Relaxed structures: Si0.46875Ge0.53125/Si0.59375Ge0.40625 on Si(001)

Each layer is strained to the substrate's lattice, and an alloy is one quasirandom cell.

A superlattice of the two layers (Ge46Si50), relaxed in r2SCAN:
96
Lattice="7.682 0 0 0 7.682 0 0 0 33.5863" pbc="T T T"
Ge 3.868 0.023 0.705
Ge 7.652 0.002 0.684
Ge 0.019 3.842 0.694
Ge 3.82 3.822 0.703
Si 5.762 0.028 2.128
Si 1.921 3.847 2.11
Ge 5.759 3.815 2.142
Ge 1.918 7.677 2.119
Si 5.745 1.891 3.532
Ge 1.938 1.953 3.528
Ge 1.943 5.729 3.545
Ge 5.74 5.796 3.537
Si 3.864 1.919 4.922
Ge 7.656 1.92 4.946
Si 3.844 5.762 4.964
Ge 7.68 5.761 4.985
Si 3.818 0.012 6.295
Si 3.873 3.828 6.294
Si 0.025 0.013 6.359
Si 7.651 3.828 6.359
Si 1.939 0.03 7.698
Ge 5.746 0.026 7.704
Ge 1.937 3.811 7.699
Si 5.745 3.813 7.704
Si 1.95 1.892 9.105
Si 5.732 1.947 9.106
Ge 5.731 5.73 9.107
Ge 1.952 5.793 9.107
Ge 0 1.918 10.478
Si 3.842 1.92 10.476
Si 3.845 5.761 10.527
Ge 7.678 5.763 10.535
Ge 3.879 0.013 11.897
Ge 3.813 3.828 11.898
Ge 7.643 0.017 11.973
Ge 0.029 3.824 11.964
Ge 1.945 0.007 13.346
Si 5.733 0.031 13.38
Si 1.943 3.83 13.351
Ge 5.741 3.808 13.364
Ge 1.965 1.946 14.783
Si 5.72 1.9 14.778
Ge 1.961 5.732 14.762
Ge 5.723 5.783 14.769
Si 3.87 1.939 16.204
Ge 7.654 1.918 16.155
Si 3.839 5.739 16.208
Ge 0.004 5.761 16.176
Ge 0.002 0.005 17.624
Si 3.85 3.84 17.578
Ge 7.675 3.834 17.618
Ge 3.841 7.679 17.594
Si 1.927 0.009 19.011
Si 1.956 3.832 18.968
Si 5.728 3.861 18.978
Si 5.758 7.66 19.009
Si 1.912 5.75 20.322
Si 1.932 1.931 20.355
Ge 5.751 1.931 20.379
Si 5.771 5.748 20.356
Si 0.037 1.953 21.731
Si 0.016 5.726 21.697
Ge 3.827 5.757 21.744
Si 3.805 1.926 21.76
Si 3.822 0.025 23.111
Si 0.04 3.85 23.105
Si 3.802 3.816 23.132
Ge 0.017 7.671 23.081
Ge 5.736 0.004 24.496
Si 1.917 3.841 24.523
Ge 5.766 3.838 24.467
Ge 1.945 0 24.553
Ge 5.784 1.931 25.941
Si 1.9 1.953 25.919
Si 1.952 5.728 25.914
Ge 5.725 5.751 25.935
Si 0.032 1.928 27.312
Ge 3.808 1.957 27.344
Si 3.804 5.726 27.337
Ge 0.035 5.758 27.305
Ge 0.017 0.028 28.73
Ge 0.015 3.816 28.741
Ge 3.823 7.651 28.741
Si 3.823 3.871 28.759
Si 5.744 3.862 30.097
Si 5.767 7.664 30.113
Si 1.914 0.003 30.159
Si 1.936 3.842 30.153
Si 1.926 1.92 31.513
Ge 5.754 1.929 31.494
Si 1.889 5.766 31.499
Si 5.792 5.756 31.467
Ge 3.851 5.765 32.85
Si 0.019 1.926 32.874
Si 3.82 1.921 32.882
Si 7.671 5.759 32.867
